Relaxed surfaces of AlGaF6 (R32)

Miller indices refer to the conventional cell with roughly a = 4.9 Å, c = 25.6 Å. A slab's termination, or an adsorbate's site, needn't be the most stable one. Unless it was free, the lattice is the bulk crystal's, which may come from another functional.

A (10-10) slab (16 Al, 96 F and 16 Ga atoms), relaxed in r2SCAN:
128
Lattice="4.8952 0 0 0 25.6513 0 0 0 24.4441" pbc="T T F"
F 3.038 13.538 5.98
F 1.844 19.701 6.026
F 1.967 7.185 6.104
F 2.942 0.514 6.151
F 4.243 4.252 7.31
F 0.61 23.561 7.299
F 0.887 2.022 7.438
F 0.605 10.656 7.42
F 4.331 17.15 7.424
F 4.031 21.327 7.38
Al 2.291 1.063 7.528
Al 2.576 7.631 7.536
Ga 2.356 14.03 7.46
F 0.878 15.056 7.498
Ga 2.566 20.288 7.452
F 4 8.566 7.557
F 3.34 2.024 8.474
F 1.485 8.525 8.505
F 3.446 14.989 8.541
F 1.527 21.318 8.519
Ga 4.832 3.273 8.63
F 2.984 6.372 8.623
Ga 0.042 22.573 8.625
Al 0.057 9.714 8.687
F 1.87 12.756 8.655
Al 4.861 16.19 8.688
F 3.014 19.096 8.744
F 1.901 25.542 8.716
F 1.547 4.224 8.939
F 3.412 10.611 8.984
F 1.499 17.079 9.046
F 3.346 23.53 9.005
F 0.475 2.064 10.043
F 3.973 4.259 10.016
F 0.926 10.641 9.979
F 0.524 15.03 10.032
F 3.917 17.074 9.965
F 4.341 21.361 10.007
F 0.982 23.515 9.99
F 4.445 8.567 10.068
Ga 2.448 5.326 10.152
Ga 2.452 11.704 10.156
Al 2.456 18.094 10.171
Al 2.433 24.545 10.165
F 0.965 6.483 10.34
F 3.947 12.848 10.282
F 1.01 19.176 10.321
F 3.872 25.636 10.369
F 1.447 0.009 11.197
F 3.446 6.505 11.233
F 3.378 19.208 11.249
F 1.52 12.873 11.296
Al 4.877 1.038 11.455
Al 0.015 7.541 11.479
Ga 4.888 13.972 11.488
Ga 0.005 20.302 11.461
F 1.845 4.284 11.583
F 2.986 10.644 11.612
F 1.952 17.11 11.586
F 2.988 23.572 11.553
F 3.422 2.07 11.742
F 1.53 21.368 11.743
F 1.474 8.553 11.825
F 3.369 15.028 11.835
F 0.921 2.073 12.609
F 3.921 8.548 12.619
F 0.975 15.031 12.702
F 3.977 21.384 12.701
F 0.538 6.457 12.832
F 4.292 12.817 12.861
F 0.541 19.181 12.891
F 4.4 25.642 12.858
Ga 2.441 3.129 12.956
Al 2.463 9.56 12.965
Al 2.43 16.063 12.989
Ga 2.452 22.45 12.983
F 3.967 4.228 13.148
F 0.998 10.596 13.211
F 3.894 17.092 13.247
F 0.93 23.544 13.195
F 3.413 10.618 14.104
F 1.425 17.116 14.075
F 3.457 23.576 14.123
F 1.499 4.253 14.162
Ga 0.004 5.397 14.288
Ga 0 11.775 14.292
Al 4.88 18.207 14.279
Al 0.008 24.658 14.273
F 2.972 2.071 14.413
F 1.997 8.534 14.376
F 1.525 12.842 14.428
F 2.923 15.037 14.401
F 1.894 21.391 14.437
F 1.47 0.027 14.479
F 3.373 6.46 14.465
F 3.43 19.237 14.454
F 3.946 0.022 15.398
F 0.898 19.222 15.439
F 0.964 6.49 15.46
F 3.995 12.877 15.505
F 4.349 17.21 15.728
F 0.566 23.656 15.7
Al 2.413 0.911 15.756
F 4.318 4.345 15.789
Al 2.505 7.387 15.758
F 0.537 10.729 15.821
Ga 2.385 13.828 15.814
Ga 2.489 20.179 15.819
F 0.998 2.112 15.903
F 3.933 8.576 15.939
F 3.974 21.434 15.926
F 0.892 15.076 15.97
F 3.326 2.045 16.946
F 1.552 8.535 16.888
Al 0.128 9.47 16.908
Al 4.739 16.038 16.916
Ga 4.804 3.071 16.984
F 3.053 6.445 17.024
F 3.335 15.079 17.006
Ga 0.118 22.464 16.992
F 1.883 25.602 17.02
F 1.796 12.849 17.134
F 3.058 19.191 17.145
F 1.583 21.425 17.064
F 4.415 9.916 18.34
F 0.494 16.587 18.294
F 4.292 23.051 18.418
F 0.59 3.563 18.464

A (11-20) slab (10 Al, 60 F and 10 Ga atoms), relaxed in r2SCAN with the first 28 atoms held:
80
Lattice="8.4787 0 0 2.8262 8.5504 0 0 0 25.7172" pbc="T T F"
F 7.034 2.075 10.925
F 4.271 6.475 10.925
F 4.516 2.075 11.349
F 6.789 6.475 11.349
F 1.168 2.075 11.404
F 10.137 6.475 11.404
F 2.52 0 11.865
F 5.959 0 11.865
F 3.031 4.275 11.924
F 8.274 4.275 11.924
F 5.652 4.275 12.278
F 0 0 12.395
Al 1.413 1.029 12.858
Ga 4.239 3.169 12.858
Ga 7.066 5.381 12.858
Al 9.892 7.521 12.858
F 2.794 2.075 13.372
F 8.511 6.475 13.372
F 8.756 2.075 13.797
F 2.549 6.475 13.797
F 5.408 2.075 13.852
F 5.897 6.475 13.852
F 1.719 0 14.313
F 6.76 0 14.313
F 4.035 4.275 14.371
F 7.27 4.275 14.371
F 1.413 4.275 14.726
F 4.239 0 14.843
F 3.266 3.548 6.604
F 8.039 5.002 6.604
F 2.273 0.666 6.713
F 9.032 7.884 6.713
F 5.652 4.275 7.493
F 0 0 7.641
Ga 4.181 3.193 8.019
Ga 7.124 5.358 8.019
Al 1.438 1.009 8.086
Al 9.867 7.542 8.086
F 2.765 2.095 8.733
F 8.54 6.455 8.733
F 8.759 2.163 8.808
F 2.546 6.387 8.808
F 5.365 2.025 8.888
F 5.94 6.526 8.888
F 6.774 0.047 9.473
F 7.265 4.236 9.505
F 4.04 4.315 9.505
F 4.531 8.503 9.473
F 1.413 4.275 9.85
F 4.239 0 9.965
Al 5.633 1.046 10.413
Ga 8.489 3.162 10.411
Ga 2.816 5.389 10.411
Al 5.672 7.504 10.413
Al 5.663 1.028 15.304
Ga 8.458 3.194 15.304
Ga 2.847 5.357 15.304
Al 5.642 7.523 15.304
F 7.034 2.085 15.802
F 4.271 6.466 15.802
F 4.517 2.047 16.222
F 1.195 2.147 16.245
F 10.11 6.404 16.245
F 6.788 6.504 16.222
F 5.983 0.066 16.819
F 5.321 8.484 16.819
F 8.243 4.22 16.908
F 3.062 4.33 16.908
F 0 0 16.973
F 5.652 4.275 17.001
Al 1.356 1.062 17.623
Al 9.949 7.489 17.623
Ga 4.267 3.146 17.711
Ga 7.038 5.405 17.711
F 2.799 2.014 18.157
F 8.506 6.537 18.157
F 8.95 1.441 18.958
F 2.355 7.11 18.958
F 5.139 2.821 19.159
F 6.166 5.73 19.159

A (10-14) slab (6 Al, 36 F and 6 Ga atoms), relaxed in r2SCAN with the first 20 atoms held:
48
Lattice="4.8952 0 0 0 10.2499 0 0 0 24.6107" pbc="T T F"
F 2.962 5.384 10.445
F 4.316 2.787 10.506
F 4.433 7.912 10.506
F 2.962 0.19 10.568
F 0.994 1.087 11.924
F 1.514 3.679 11.856
F 0.939 6.334 11.882
F 1.455 8.86 11.941
Al 2.448 0.079 12.296
Ga 0 2.644 12.295
Ga 2.448 5.268 12.254
Al 0 7.833 12.253
F 3.442 6.825 12.625
F 3.903 9.302 12.609
F 3.386 1.578 12.668
F 3.961 4.233 12.693
F 1.985 0 14.043
F 1.868 5.125 14.043
F 0.515 7.722 13.982
F 0.515 2.528 14.104
F 1.989 0.447 6.982
F 2.089 5.591 6.974
F 4.157 1.381 8.269
F 3.626 3.998 8.268
F 3.705 9.011 8.28
F 4.061 6.547 8.384
Ga 2.58 0.304 8.62
Al 2.57 5.489 8.568
Ga 0.112 2.906 8.825
Al 0.09 7.962 8.878
F 1.149 4.407 9.025
F 1.546 6.978 9.016
F 1.114 9.377 9.07
F 1.647 1.927 9.151
F 3.768 6.128 15.435
F 3.764 1.016 15.547
F 3.334 3.397 15.476
F 3.26 8.635 15.472
Al 4.797 2.431 15.706
Ga 4.79 7.633 15.693
Al 2.328 10.172 15.941
Ga 2.31 4.978 15.972
F 1.233 1.385 16.217
F 0.817 9.148 16.17
F 0.757 3.856 16.278
F 1.227 6.55 16.345
F 2.817 10.052 17.533
F 2.9 4.881 17.613

A (01-18) slab (10 Al, 60 F and 10 Ga atoms), relaxed in r2SCAN:
80
Lattice="4.8952 0 0 0 14.1744 0 0 0 26.3081" pbc="T T F"
F 1.681 13.075 6.555
F 3.285 2.456 6.658
F 3.174 9.522 6.666
F 1.633 5.999 6.774
Al 2.491 9.744 8.142
Ga 2.407 13.305 8.097
Ga 2.483 2.726 8.159
Al 2.4 6.253 8.207
F 2.966 11.486 8.233
F 1.848 0.939 8.264
F 2.986 4.545 8.288
F 1.984 8.003 8.262
F 0.931 10.181 8.908
F 4.008 13.794 8.942
F 3.944 6.661 9.042
F 0.906 3.181 9.076
F 1.412 5.96 9.643
F 3.418 9.446 9.622
F 3.472 2.417 9.713
F 1.49 12.979 9.696
F 4.416 4.652 10.648
Al 4.868 6.404 10.6
F 0.522 8.129 10.615
Ga 0.032 9.954 10.587
F 4.322 11.737 10.64
Ga 4.874 13.547 10.634
F 0.52 1.173 10.671
Al 0.015 2.912 10.651
F 3.393 6.851 11.519
F 1.569 10.458 11.525
F 1.489 3.299 11.611
F 3.346 13.988 11.627
F 0.902 6.146 12.142
F 3.929 2.663 12.164
F 3.996 9.677 12.221
F 0.966 13.289 12.238
Al 2.445 3.046 13.129
F 2.955 4.78 13.13
Ga 2.448 6.591 13.131
F 1.99 1.299 13.154
F 1.876 8.387 13.154
Ga 2.448 10.182 13.177
F 2.955 11.993 13.179
Al 2.445 13.727 13.179
F 0.966 3.484 14.071
F 3.996 7.097 14.087
F 3.929 14.11 14.144
F 0.902 10.627 14.166
F 3.346 2.785 14.681
F 1.489 13.474 14.697
F 1.569 6.315 14.783
F 3.393 9.922 14.789
F 0.52 1.425 15.637
Ga 4.874 3.226 15.674
F 4.322 5.036 15.668
Ga 0.032 6.819 15.721
F 0.522 8.644 15.693
Al 4.868 10.369 15.708
F 4.416 12.121 15.66
Al 0.015 13.861 15.657
F 3.472 0.182 16.595
F 1.49 3.794 16.612
F 3.418 7.327 16.686
F 1.412 10.813 16.665
F 0.906 13.592 17.232
F 3.944 10.112 17.266
F 4.008 2.979 17.366
F 0.931 6.592 17.4
F 1.848 1.66 18.045
F 1.984 8.77 18.046
F 2.986 12.228 18.02
F 2.966 5.287 18.075
Al 2.4 10.52 18.101
Ga 2.483 14.047 18.149
Ga 2.407 3.468 18.211
Al 2.491 7.029 18.166
F 1.633 10.774 19.534
F 3.174 7.251 19.642
F 3.285 0.143 19.651
F 1.681 3.698 19.753
